Relaxed structures: Im-3m Na(100) on Fm-3m KCl(100)

9 cells of Na(100) on 8 of KCl(100), with [010] along [001]; the film is strained by −0.5% and −0.5% in the plane and +1.3% along its normal. The learned potential PET-MAD placed the film on the substrate, for up to three pairs of terminations. DFT then relaxed up to 6 Å on each side of the interface, with the rest of the substrate held and the rest of the film rigid, and the same atoms of each slab alone.

The interface (Cl48K48Na54), relaxed in r2SCAN+rVV10:
150
Lattice="8.8252 8.8252 0 -8.8252 8.8252 0 0 0 43.2" pbc="T T F"
Cl -0.002 0.002 7.027
Cl -4.415 4.414 7.027
Cl -0.002 4.414 7.027
Cl 4.41 4.414 7.027
Cl -4.415 8.827 7.027
Cl -0.002 8.827 7.027
Cl 4.41 8.827 7.027
Cl -0.002 13.239 7.027
K -2.207 2.208 7.052
K 2.205 2.208 7.052
K -6.62 6.621 7.052
K -2.207 6.621 7.052
K 2.205 6.621 7.052
K 6.618 6.621 7.052
K -2.207 11.033 7.052
K 2.205 11.033 7.052
Cl -2.204 2.209 10.145
Cl 2.209 2.209 10.145
K -4.405 4.418 10.144
K 0.007 4.418 10.144
Cl -6.617 6.622 10.145
Cl -2.204 6.622 10.145
Cl 2.209 6.622 10.145
Cl 6.621 6.622 10.145
K -8.818 8.83 10.144
K -4.405 8.83 10.144
K 0.007 8.83 10.144
K 4.42 8.83 10.144
Cl -2.204 11.035 10.145
Cl 2.209 11.035 10.145
K -4.405 13.243 10.144
K 0.007 13.243 10.144
Cl 0 0 13.269
K -2.206 2.206 13.269
K 2.206 2.206 13.269
Cl -4.413 4.413 13.269
Cl 0 4.413 13.269
Cl 4.413 4.413 13.269
K -6.619 6.619 13.269
K -2.206 6.619 13.269
K 2.206 6.619 13.269
K 6.619 6.619 13.269
Cl -4.413 8.825 13.269
Cl 0 8.825 13.269
Cl 4.413 8.825 13.269
K -2.206 11.031 13.269
K 2.206 11.031 13.269
Cl 0 13.238 13.269
K 0 0 16.389
Cl -2.206 2.206 16.389
Cl 2.206 2.206 16.389
K -4.413 4.413 16.389
K 0 4.413 16.389
K 4.413 4.413 16.389
Cl -6.619 6.619 16.389
Cl -2.206 6.619 16.389
Cl 2.206 6.619 16.389
Cl 6.619 6.619 16.389
K -4.413 8.825 16.389
K 0 8.825 16.389
K 4.413 8.825 16.389
Cl -2.206 11.031 16.389
Cl 2.206 11.031 16.389
K 0 13.238 16.389
Cl -0.008 4.38 19.459
K -2.198 6.6 19.504
K 2.206 6.599 19.46
Cl -4.433 8.781 19.502
Cl -0.007 8.82 19.461
Cl 4.423 8.805 19.493
Cl 8.813 8.827 19.527
K -6.611 11.018 19.483
K -2.23 10.998 19.491
K 2.217 11.007 19.487
K 6.594 11.027 19.489
Cl -4.402 13.218 19.496
Cl -0.012 13.197 19.525
Cl 4.393 13.245 19.512
K -2.201 15.424 19.487
K 2.167 15.424 19.488
K 0.028 4.358 22.514
Cl 2.183 6.586 22.492
K 0.029 8.813 22.515
K -0.034 0.036 22.646
K -4.476 8.725 22.585
K 4.433 8.742 22.592
Cl -2.285 10.903 22.611
Cl 2.251 10.945 22.607
Cl -6.58 11.045 22.6
Cl 6.543 11.087 22.605
K -0.032 13.128 22.643
K -4.398 13.248 22.6
K 4.357 13.272 22.61
Cl -2.19 15.405 22.608
Cl 2.135 15.407 22.619
Cl -2.124 6.587 22.653
Na -2.633 2.935 25.424
Na 2.382 2.907 25.39
Na -0.767 6.567 25.38
Na 6.397 6.567 25.449
Na -2.641 10.154 25.431
Na 2.394 10.187 25.392
Na 2.222 15.39 25.483
Na -0.165 0.577 26.485
Na -0.166 12.513 26.466
Na 2.715 6.548 27.238
Na -3.284 6.526 27.69
Na -0.145 3.862 27.786
Na -0.135 9.236 27.793
Na 5.384 9.311 27.791
Na -5.77 9.357 27.847
Na -3.442 12.617 27.778
Na 3.05 12.559 27.845
Na -0.167 15.364 28.287
Na -3.023 3.561 29.982
Na 2.674 3.621 29.975
Na -0.182 6.543 30.017
Na 5.566 6.543 30.02
Na -3.019 9.524 29.972
Na 2.676 9.466 29.982
Na -0.194 0.785 30.056
Na -6.007 6.543 30.1
Na -0.196 12.3 30.052
Na -0.19 3.601 32.152
Na -3.132 6.542 32.152
Na 2.751 6.542 32.152
Na -6.074 9.484 32.152
Na -0.191 9.484 32.152
Na 5.693 9.484 32.152
Na -3.132 12.426 32.152
Na 2.751 12.426 32.152
Na -0.19 15.367 32.152
Na -0.199 0.648 34.255
Na -3.141 3.59 34.255
Na 2.743 3.59 34.255
Na -6.082 6.532 34.255
Na -0.199 6.532 34.255
Na 5.685 6.532 34.255
Na -3.141 9.473 34.255
Na 2.743 9.473 34.255
Na -0.199 12.415 34.255
Na -0.197 3.593 36.389
Na -3.139 6.535 36.389
Na 2.744 6.535 36.389
Na -6.081 9.476 36.389
Na -0.197 9.476 36.389
Na 5.686 9.476 36.389
Na -3.139 12.418 36.389
Na 2.744 12.418 36.389
Na -0.198 15.36 36.389

The strained slab of Im-3m Na(100) alone (Na54), relaxed in r2SCAN+rVV10:
54
Lattice="8.8252 8.8252 0 -8.8252 8.8252 0 0 0 24" pbc="T T F"
Na -0.185 0.664 6.694
Na -3.139 3.596 6.707
Na 2.757 3.597 6.694
Na -6.079 6.534 6.713
Na -0.181 6.531 6.698
Na 5.692 6.547 6.69
Na -3.133 9.488 6.711
Na 2.754 9.482 6.708
Na -0.188 12.43 6.711
Na -0.189 3.598 8.88
Na -3.128 6.545 8.886
Na 2.749 6.533 8.877
Na -6.075 9.491 8.881
Na -0.193 9.479 8.877
Na 5.697 9.48 8.881
Na -3.141 12.436 8.882
Na 2.756 12.418 8.884
Na -0.208 15.378 8.883
Na -0.191 0.658 10.971
Na -3.134 3.599 10.972
Na 2.75 3.597 10.974
Na -6.074 6.54 10.964
Na -0.193 6.542 10.971
Na 5.682 6.546 10.977
Na -3.132 9.484 10.968
Na 2.75 9.48 10.965
Na -0.19 12.429 10.961
Na -0.19 3.603 13.073
Na -3.131 6.544 13.073
Na 2.752 6.545 13.073
Na -6.073 9.486 13.073
Na -0.19 9.486 13.073
Na 5.694 9.486 13.073
Na -3.131 12.428 13.073
Na 2.752 12.428 13.073
Na -0.19 15.37 13.073
Na -0.198 0.65 15.176
Na -3.14 3.592 15.176
Na 2.744 3.592 15.176
Na -6.082 6.534 15.176
Na -0.198 6.534 15.176
Na 5.685 6.534 15.176
Na -3.14 9.476 15.176
Na 2.744 9.476 15.176
Na -0.198 12.417 15.176
Na -0.197 3.595 17.31
Na -3.138 6.537 17.31
Na 2.745 6.537 17.31
Na -6.08 9.479 17.31
Na -0.197 9.479 17.31
Na 5.687 9.479 17.31
Na -3.138 12.421 17.31
Na 2.745 12.42 17.31
Na -0.197 15.362 17.31
